Relaxed point defects in TaAu3Te4 (P-43m)

Each is one defect in a periodic cell, named by the atoms that it adds and removes. Nearby atoms may have rearranged, and its site needn't be the most stable one. Unless it was free, the lattice is the bulk crystal's, which may come from another functional.

One interstitial H atom (Au18HTa6Te24, charge +1), loosely relaxed in HSE06:
49
Lattice="-6.2117 -6.2117 6.2117 -6.2117 6.2117 6.2117 -6.2117 0 -12.4234" pbc="T T T"
H -7.183 1.005 -10.431
Au -6.325 0.131 -9.371
Te -10.858 -1.569 -7.774
Te -7.822 1.601 -7.667
Au -12.362 3.056 -6.258
Au -12.38 -3.116 -6.18
Au -9.339 -0.055 -6.165
Ta -12.432 -0.02 -6.198
Ta -12.423 6.195 -6.193
Ta -6.241 0.029 -6.142
Te -10.737 -4.677 -4.685
Te -13.961 4.54 -4.672
Te -7.757 -1.573 -4.614
Te -10.855 1.536 -4.623
Te -4.629 1.548 -4.617
Au -12.429 -0.036 -3.102
Au -6.197 -0.006 -3.076
Te -7.766 -4.625 -1.573
Te -10.838 -1.547 -1.55
Te -13.989 1.559 -1.592
Te -7.761 1.563 -1.553
Te -10.965 4.77 -1.642
Te -4.642 -1.574 -1.542
Au -9.333 -6.178 -0.051
Au -15.489 -0.06 -0.065
Au -12.442 3.137 -0.053
Au -12.364 -3.092 0.035
Au -6.214 -3.104 0.025
Ta -12.413 0.017 -0.002
Au -9.307 0.021 0.016
Ta -6.214 -0.007 0.019
Au -3.107 -0.047 0.048
Au -6.194 3.115 0.001
Te -10.86 1.61 1.53
Te -7.815 4.653 1.526
Te -7.785 -1.558 1.577
Te -13.957 -1.546 1.572
Te -4.643 1.556 1.574
Au -12.398 0.043 3.098
Au -6.209 -0.01 3.108
Te -10.86 -1.535 4.646
Te -7.777 -4.669 4.713
Te -7.779 1.539 4.653
Ta -12.439 0.003 6.21
Au -9.327 0.005 6.237
Te -7.78 -1.586 7.779
Te -10.886 1.545 7.802
Au -12.484 -0.01 9.321
Te -10.876 -1.557 10.826

One interstitial H atom (Au18HTa6Te24, atomic moments summing to 0.7 μB), loosely relaxed in HSE06:
49
Lattice="-6.2117 -6.2117 6.2117 -6.2117 6.2117 6.2117 -6.2117 0 -12.4234" pbc="T T T"
Ta -6.247 0.021 -12.3
H -7.117 0.904 -10.955
Au -6.326 0.135 -9.319
Te -10.846 -1.536 -7.784
Te -10.811 4.593 -7.813
Te -7.824 1.634 -7.686
Au -12.345 -3.099 -6.201
Ta -12.428 -0.009 -6.195
Au -9.335 0 -6.173
Ta -6.235 0.024 -6.2
Au -12.387 3.158 -6.222
Te -13.979 -1.589 -4.653
Te -7.769 -1.569 -4.653
Te -10.719 -4.618 -4.638
Te -4.63 1.537 -4.637
Te -10.881 1.552 -4.624
Au -12.438 -0.031 -3.097
Au -6.209 -0.017 -3.103
Te -4.666 -1.589 -1.558
Te -13.997 1.539 -1.561
Te -7.759 1.561 -1.562
Te -10.926 4.728 -1.63
Te -7.771 -4.642 -1.544
Te -10.851 -1.549 -1.543
Au -12.421 3.127 -0.05
Au -6.214 -3.114 0.044
Au -3.114 -0.092 0.025
Au -15.572 -0.044 -0.029
Ta -12.42 0.013 0.014
Au -9.311 0.022 0.009
Ta -6.216 -0.012 0.008
Au -6.201 3.111 0.007
Au -9.327 6.19 -0.027
Au -12.39 -3.081 0.057
Te -10.854 1.602 1.546
Te -13.973 -1.525 1.588
Te -7.784 -1.548 1.581
Te -4.638 1.541 1.556
Te -7.784 4.654 1.57
Au -12.399 0.042 3.114
Au -6.22 0.016 3.115
Te -7.78 -4.665 4.717
Te -10.856 -1.53 4.665
Te -7.768 1.566 4.68
Ta -12.434 0.001 6.238
Au -9.319 0.016 6.249
Te -10.887 1.536 7.827
Te -7.814 4.519 7.813
Au -12.44 -0.038 9.413

One interstitial H atom (Au18HTa6Te24, charge -1), relaxed in HSE06:
49
Lattice="-6.2117 -6.2117 6.2117 -6.2117 6.2117 6.2117 -6.2117 0 -12.4234" pbc="T T T"
Au -6.249 0.05 -9.3
Te -10.856 -1.539 -7.768
Te -7.728 1.644 -7.714
Au -12.434 -3.08 -6.193
Ta -12.432 -0.006 -6.198
Ta -6.207 0.022 -6.221
Au -9.319 0.065 -6.21
Au -12.464 3.076 -6.16
Te -10.866 -4.677 -4.685
Te -7.765 -1.536 -4.669
Te -13.918 -1.519 -4.563
Te -10.919 1.51 -4.588
Au -6.226 0.058 -3.116
Au -12.321 -0.095 -2.717
Te -10.54 -1.863 -1.872
Te -4.655 -1.523 -1.577
Te -14.029 1.612 -1.629
Te -10.821 4.711 -1.606
Te -7.839 1.505 -1.507
Au -12.33 -2.694 -0.096
Au -15.573 -0.066 -0.08
Au -9.692 -0.091 -0.097
Au -12.36 3.179 -0.051
Au -9.34 -6.128 0.009
Au -6.208 -3.076 0.011
Ta -6.225 0.002 0.011
Au -3.136 0.035 0.017
Ta -0.031 -0.012 -0.003
Au -6.276 3.082 0.029
Ta -12.583 0.173 0.169
H -13.583 1.173 1.167
Te -10.925 -4.565 1.512
Te -7.839 -1.518 1.503
Te -14.038 -1.613 1.622
Te -1.593 -1.533 1.584
Te -10.782 1.612 1.614
Te -4.681 1.563 1.602
Te -7.825 4.681 1.563
Au -6.264 -0.034 3.108
Au -12.327 -0.081 3.154
Te -13.93 1.544 4.642
Te -4.715 4.606 4.637
Te -7.793 -4.63 4.662
Te -10.831 -1.606 4.731
Te -7.816 1.539 4.67
Ta -12.419 -0.014 6.237
Au -9.304 -0.024 6.294
Te -10.875 1.565 7.801
Au -12.46 0.005 9.328

One interstitial H atom (Au18HTa6Te24, charge -2, atomic moments summing to 0.6 μB), relaxed in HSE06:
49
Lattice="-6.2117 -6.2117 6.2117 -6.2117 6.2117 6.2117 -6.2117 0 -12.4234" pbc="T T T"
Au -6.262 0.029 -9.306
Te -10.847 -1.543 -7.775
Te -7.72 1.65 -7.719
Au -12.421 -3.074 -6.18
Ta -12.419 -0.003 -6.19
Ta -6.209 0.017 -6.224
Au -9.322 0.08 -6.215
Au -12.453 3.073 -6.17
Te -10.867 -4.699 -4.69
Te -7.776 -1.52 -4.664
Te -13.906 -1.511 -4.552
Te -10.926 1.507 -4.575
Au -6.222 0.064 -3.113
Au -12.32 -0.104 -2.667
Te -10.52 -1.886 -1.883
Te -14.039 1.651 -1.65
Te -4.652 -1.535 -1.584
Te -10.829 4.696 -1.602
Te -7.852 1.494 -1.498
Au -12.33 -2.67 -0.098
Au -15.552 -0.072 -0.102
Au -9.742 -0.102 -0.078
Au -9.34 -6.143 0.01
Au -6.217 -3.079 0.005
Ta -6.225 0.002 0.003
Au -3.133 0.037 0.006
Au -6.275 3.082 0.012
Au -12.371 3.18 -0.023
Ta -12.599 0.205 0.19
H -13.605 1.189 1.193
Te -10.928 -4.564 1.502
Te -7.841 -1.514 1.496
Te -14.051 -1.633 1.636
Te -1.6 -1.551 1.572
Te -4.674 1.57 1.594
Te -10.755 1.655 1.645
Te -7.826 4.664 1.563
Au -12.308 -0.085 3.137
Au -6.254 -0.035 3.1
Te -13.93 1.531 4.636
Te -4.711 4.604 4.621
Te -7.79 -4.615 4.664
Te -10.819 -1.608 4.731
Te -7.809 1.535 4.659
Ta -12.424 -0.017 6.229
Ta -6.239 6.192 6.2
Au -9.294 -0.018 6.301
Te -10.876 1.567 7.799
Au -12.472 0.011 9.323
